Relaxed structures: P-3m1 BaMg2P2(10-11) on Ibam SiSe2(010)

4 cells of BaMg2P2(10-11) on 4 of SiSe2(010), with [1-210] along [101]; the film is strained by −0.4% and −4.1% in the plane and +1.0% along its normal. The learned potential PET-MAD placed the film on the substrate, for up to three pairs of terminations. DFT then relaxed up to 6 Å on each side of the interface, with the rest of the substrate held and the rest of the film rigid, and the same atoms of each slab alone.

The interface (28 Ba, 56 Mg, 56 P, 64 Se and 32 Si atoms), relaxed in r2SCAN+rVV10:
236
Lattice="5.8508 6.0077 0 -11.7015 12.0155 0 0 0 56" pbc="T T F"
Se -2.926 7.778 7.243
Se 2.925 7.778 7.243
Se -8.777 13.786 7.243
Se -2.926 13.786 7.243
Se -0.002 4.267 7.252
Se -5.853 10.275 7.252
Se -0.002 10.275 7.252
Se -5.853 16.282 7.252
Si -1.464 3.014 8.472
Si 1.46 3.014 8.469
Si -7.315 9.022 8.472
Si -4.391 9.022 8.469
Si -1.464 9.022 8.472
Si 1.459 9.021 8.469
Si -7.315 15.03 8.472
Si -4.391 15.029 8.469
Se 0 1.739 9.673
Se -2.929 4.278 9.682
Se 2.922 4.278 9.682
Se -5.851 7.747 9.673
Se -0.001 7.747 9.673
Se -8.78 10.286 9.682
Se -2.929 10.286 9.682
Se -5.851 13.755 9.673
Se 0 4.725 12.136
Se -2.925 7.29 12.136
Se 2.925 7.29 12.136
Se -5.851 10.733 12.136
Se 0 10.733 12.136
Se -8.776 13.298 12.136
Se -2.925 13.298 12.136
Se -5.851 16.741 12.136
Si -4.388 6.008 13.332
Si -1.463 6.008 13.332
Si 1.463 6.008 13.332
Si 4.388 6.008 13.332
Si -10.239 12.016 13.332
Si -7.314 12.015 13.332
Si -4.388 12.016 13.332
Si -1.463 12.016 13.332
Se 0 1.283 14.528
Se -2.925 4.725 14.528
Se 2.925 4.725 14.528
Se -5.851 7.29 14.528
Se 0 7.29 14.528
Se -8.776 10.733 14.528
Se -2.925 10.733 14.528
Se -5.851 13.298 14.528
Se 0 4.287 16.957
Se -2.925 7.729 16.957
Se 2.925 7.729 16.957
Se -5.851 10.294 16.957
Se 0 10.294 16.957
Se -8.776 13.737 16.957
Se -2.925 13.737 16.957
Se -5.851 16.302 16.957
Si -1.463 3.004 18.153
Si 1.463 3.004 18.153
Si -7.314 9.012 18.153
Si -4.388 9.012 18.153
Si -1.463 9.012 18.153
Si 1.463 9.012 18.153
Si -7.314 15.019 18.153
Si -4.388 15.019 18.153
Se 0 1.721 19.349
Se -2.925 4.287 19.349
Se 2.925 4.287 19.349
Se -5.851 7.729 19.349
Se 0 7.729 19.349
Se -8.776 10.294 19.349
Se -2.925 10.294 19.349
Se -5.851 13.737 19.349
Se -2.927 7.261 21.689
Se -0.034 10.726 21.713
Se -5.883 10.774 21.697
Se -2.952 13.312 21.655
Se -0.012 4.665 21.835
Se -8.867 13.308 21.82
Se -5.91 16.758 21.782
Se 2.837 7.287 21.917
Si -4.425 6.03 22.892
Si -7.337 12.028 22.921
Si -1.496 12.035 22.863
Si -4.412 12.06 22.869
Si -1.537 5.957 22.951
Si 4.342 5.989 23.032
Si -10.277 11.964 23.018
Si 1.394 5.952 23.099
Se -5.907 7.387 23.996
Se -2.966 10.737 24.042
Se -5.863 13.408 24.026
Se -8.734 10.611 24.057
Se -3.049 4.781 24.204
Se -0.015 1.188 24.301
Se 2.915 4.687 24.265
Se -0.134 7.165 24.317
Mg -0.918 5.883 26.863
Mg -8.286 10.383 26.89
Mg -5.354 13.329 26.871
Mg 2.007 8.838 26.982
P -1.492 3.478 27.397
P -5.923 10.946 27.424
P -3.004 13.984 27.389
Ba 1.655 3.197 27.499
Ba 4.577 6.173 27.452
P 1.42 6.47 27.507
Ba -5.679 7.695 27.495
Ba -2.749 10.721 27.527
P -2.554 7.519 27.844
P 0.375 10.499 27.862
P -9.887 12.025 27.908
P -6.952 15.003 27.858
Mg -3.146 5.164 28.699
Mg -0.244 8.138 28.738
Mg -7.554 12.645 28.725
Mg -4.637 15.647 28.706
Mg -1.209 3.111 30.001
Mg 1.724 6.12 30.048
Mg -5.608 10.614 30.01
Mg -2.686 13.631 29.997
P 1.135 3.724 30.807
P 4.067 6.734 30.814
P -6.186 8.224 30.805
P -3.256 11.235 30.804
Ba -3.046 8.013 31.038
Ba -0.114 11.017 31.039
Ba -10.359 12.517 31.047
Ba -7.43 15.523 31.035
P -2.807 4.765 31.251
P 0.108 7.773 31.282
P -7.196 12.272 31.267
P -4.274 15.275 31.259
Mg -0.462 5.377 32.041
Mg 2.464 8.381 32.041
Mg -7.775 9.883 32.041
Mg -4.85 12.886 32.041
Mg 1.434 3.407 33.439
Mg 4.36 6.411 33.439
Mg -5.879 7.913 33.439
Mg -2.954 10.916 33.439
P 0.845 1.022 34.255
P 3.771 4.026 34.255
P -3.543 8.531 34.255
P -0.617 11.535 34.255
Ba -3.322 5.297 34.443
Ba -0.397 8.301 34.443
Ba -7.711 12.807 34.443
Ba -4.785 15.81 34.443
P -0.175 5.069 34.632
P 2.75 8.073 34.632
P -7.489 9.575 34.632
P -4.564 12.579 34.632
Mg -0.765 2.684 35.448
Mg 2.16 5.688 35.448
Mg -5.153 10.194 35.448
Mg -2.228 13.198 35.448
Mg -3.257 8.224 36.847
Mg -0.332 11.228 36.847
Mg -10.571 12.73 36.847
Mg -7.645 15.734 36.847
P -3.846 5.839 37.662
P -0.921 8.843 37.662
P -8.234 13.349 37.662
P -5.309 16.353 37.662
Ba -0.7 5.608 37.851
Ba 2.225 8.612 37.851
Ba -8.014 10.114 37.851
Ba -5.089 13.118 37.851
P -0.479 2.377 38.039
P 2.447 5.381 38.039
P -4.867 9.886 38.039
P -1.942 12.89 38.039
Mg 1.857 2.996 38.856
Mg 4.782 6 38.856
Mg -5.457 7.502 38.856
Mg -2.531 10.506 38.856
Mg -3.561 5.532 40.254
Mg -0.635 8.536 40.254
Mg -7.949 13.041 40.254
Mg -5.023 16.045 40.254
P -1.224 6.151 41.069
P 1.701 9.155 41.069
P -8.538 10.656 41.069
P -5.612 13.66 41.069
Ba -1.004 2.916 41.258
Ba 1.922 5.92 41.258
Ba -5.392 10.426 41.258
Ba -2.466 13.43 41.258
P 2.143 2.688 41.446
P 5.069 5.692 41.446
P -5.17 7.194 41.446
P -2.245 10.198 41.446
Mg -2.835 7.813 42.263
Mg 0.091 10.817 42.263
Mg -10.148 12.319 42.263
Mg -7.223 15.323 42.263
Mg -0.939 5.843 43.661
Mg 1.987 8.847 43.661
Mg -8.252 10.349 43.661
Mg -5.327 13.353 43.661
P -1.518 3.456 44.426
P 1.407 6.459 44.426
P -5.907 10.965 44.426
P -2.981 13.969 44.426
Ba 1.638 3.213 44.639
Ba 4.564 6.217 44.639
Ba -5.675 7.719 44.639
Ba -2.75 10.723 44.639
P -2.534 7.496 44.9
P 0.391 10.5 44.9
P -9.848 12.002 44.9
P -6.922 15.005 44.9
Mg -3.111 5.1 45.687
Mg -0.185 8.104 45.687
Mg -7.499 12.61 45.687
Mg -4.573 15.614 45.687
Mg -1.156 3.072 46.953
Mg 1.77 6.076 46.953
Mg -5.544 10.581 46.953
Mg -2.618 13.585 46.953
P 1.15 3.726 47.802
P 4.075 6.729 47.802
P -6.164 8.231 47.802
P -3.238 11.235 47.802
Ba -3.06 8.045 48.178
Ba -0.134 11.049 48.178
Ba -10.373 12.55 48.178
Ba -7.448 15.554 48.178
P -2.813 4.766 48.274
P 0.112 7.77 48.274
P -7.201 12.276 48.274
P -4.276 15.279 48.274
Mg -0.466 5.38 48.74
Mg 2.46 8.384 48.74
Mg -7.779 9.886 48.74
Mg -4.854 12.89 48.74

The strained slab of P-3m1 BaMg2P2(10-11) alone (28 Ba, 56 Mg and 56 P atoms), relaxed in r2SCAN+rVV10:
140
Lattice="5.8508 6.0077 0 -11.7015 12.0155 0 0 0 35.84" pbc="T T F"
Mg -0.963 5.854 7.031
Mg 1.962 8.857 7.032
Mg -8.276 10.359 7.03
Mg -5.351 13.363 7.029
P -1.541 3.466 7.502
P 1.383 6.471 7.502
P -5.928 10.975 7.5
P -3.003 13.98 7.501
Ba 1.632 3.189 7.596
Ba 4.557 6.193 7.599
Ba -5.679 7.693 7.592
Ba -2.755 10.699 7.601
P -2.579 7.506 7.965
P 0.347 10.511 7.963
P -9.895 12.012 7.964
P -6.969 15.016 7.963
Mg -3.199 5.157 8.82
Mg -0.277 8.163 8.817
Mg -7.589 12.667 8.815
Mg -4.664 15.671 8.815
Mg -1.249 3.124 10.087
Mg 1.675 6.13 10.084
Mg -5.639 10.635 10.086
Mg -2.712 13.639 10.087
P 1.099 3.736 10.877
P 4.022 6.739 10.876
P -6.215 8.241 10.876
P -3.289 11.245 10.875
Ba -3.075 8.017 11.135
Ba -0.149 11.02 11.135
Ba -10.387 12.522 11.134
Ba -7.462 15.526 11.135
P -2.843 4.771 11.344
P 0.082 7.775 11.346
P -7.231 12.28 11.345
P -4.306 15.285 11.344
Mg -0.5 5.387 12.112
Mg 2.425 8.391 12.112
Mg -7.813 9.893 12.112
Mg -4.888 12.897 12.112
Mg 1.396 3.417 13.511
Mg 4.322 6.421 13.511
Mg -5.917 7.923 13.511
Mg -2.992 10.927 13.511
P 0.807 1.032 14.326
P 3.733 4.036 14.326
P -3.581 8.542 14.326
P -0.656 11.546 14.326
Ba -3.361 5.307 14.515
Ba -0.435 8.311 14.515
Ba -7.749 12.817 14.515
Ba -4.823 15.821 14.515
P -0.214 5.079 14.703
P 2.712 8.083 14.703
P -7.527 9.585 14.703
P -4.602 12.589 14.703
Mg -0.803 2.695 15.519
Mg 2.122 5.699 15.519
Mg -5.191 10.204 15.519
Mg -2.266 13.208 15.519
Mg -3.295 8.234 16.918
Mg -0.37 11.238 16.918
Mg -10.609 12.74 16.918
Mg -7.683 15.744 16.918
P -3.884 5.849 17.733
P -0.959 8.853 17.733
P -8.272 13.359 17.733
P -5.347 16.363 17.733
Ba -0.739 5.619 17.922
Ba 2.187 8.622 17.922
Ba -8.052 10.124 17.922
Ba -5.127 13.128 17.922
P -0.517 2.387 18.11
P 2.409 5.391 18.11
P -4.905 9.897 18.11
P -1.98 12.901 18.11
Mg 1.819 3.006 18.927
Mg 4.744 6.01 18.927
Mg -5.495 7.512 18.927
Mg -2.569 10.516 18.927
Mg -3.599 5.542 20.325
Mg -0.673 8.546 20.325
Mg -7.987 13.052 20.325
Mg -5.061 16.055 20.325
P -1.262 6.161 21.14
P 1.663 9.165 21.14
P -8.576 10.667 21.14
P -5.65 13.671 21.14
Ba -1.042 2.926 21.329
Ba 1.884 5.93 21.329
Ba -5.43 10.436 21.329
Ba -2.505 13.44 21.329
P 2.105 2.698 21.517
P 5.03 5.702 21.517
P -5.208 7.204 21.517
P -2.283 10.208 21.517
Mg -2.873 7.824 22.334
Mg 0.053 10.827 22.334
Mg -10.186 12.329 22.334
Mg -7.261 15.333 22.334
Mg -0.977 5.854 23.733
Mg 1.949 8.857 23.733
Mg -8.29 10.359 23.733
Mg -5.365 13.363 23.733
P -1.556 3.466 24.497
P 1.369 6.47 24.497
P -5.945 10.975 24.497
P -3.019 13.979 24.497
Ba 1.6 3.224 24.711
Ba 4.526 6.228 24.711
Ba -5.713 7.73 24.711
Ba -2.788 10.733 24.711
P -2.572 7.506 24.971
P 0.353 10.51 24.971
P -9.886 12.012 24.971
P -6.96 15.016 24.971
Mg -3.149 5.111 25.758
Mg -0.224 8.114 25.758
Mg -7.537 12.62 25.758
Mg -4.612 15.624 25.758
Mg -1.194 3.082 27.024
Mg 1.732 6.086 27.024
Mg -5.582 10.592 27.024
Mg -2.657 13.595 27.024
P 1.112 3.736 27.873
P 4.037 6.74 27.873
P -6.202 8.242 27.873
P -3.276 11.246 27.873
Ba -3.098 8.055 28.249
Ba -0.172 11.059 28.249
Ba -10.411 12.561 28.249
Ba -7.486 15.565 28.249
P -2.851 4.776 28.345
P 0.074 7.78 28.345
P -7.239 12.286 28.345
P -4.314 15.29 28.345
Mg -0.504 5.39 28.811
Mg 2.421 8.394 28.811
Mg -7.817 9.896 28.811
Mg -4.892 12.9 28.811
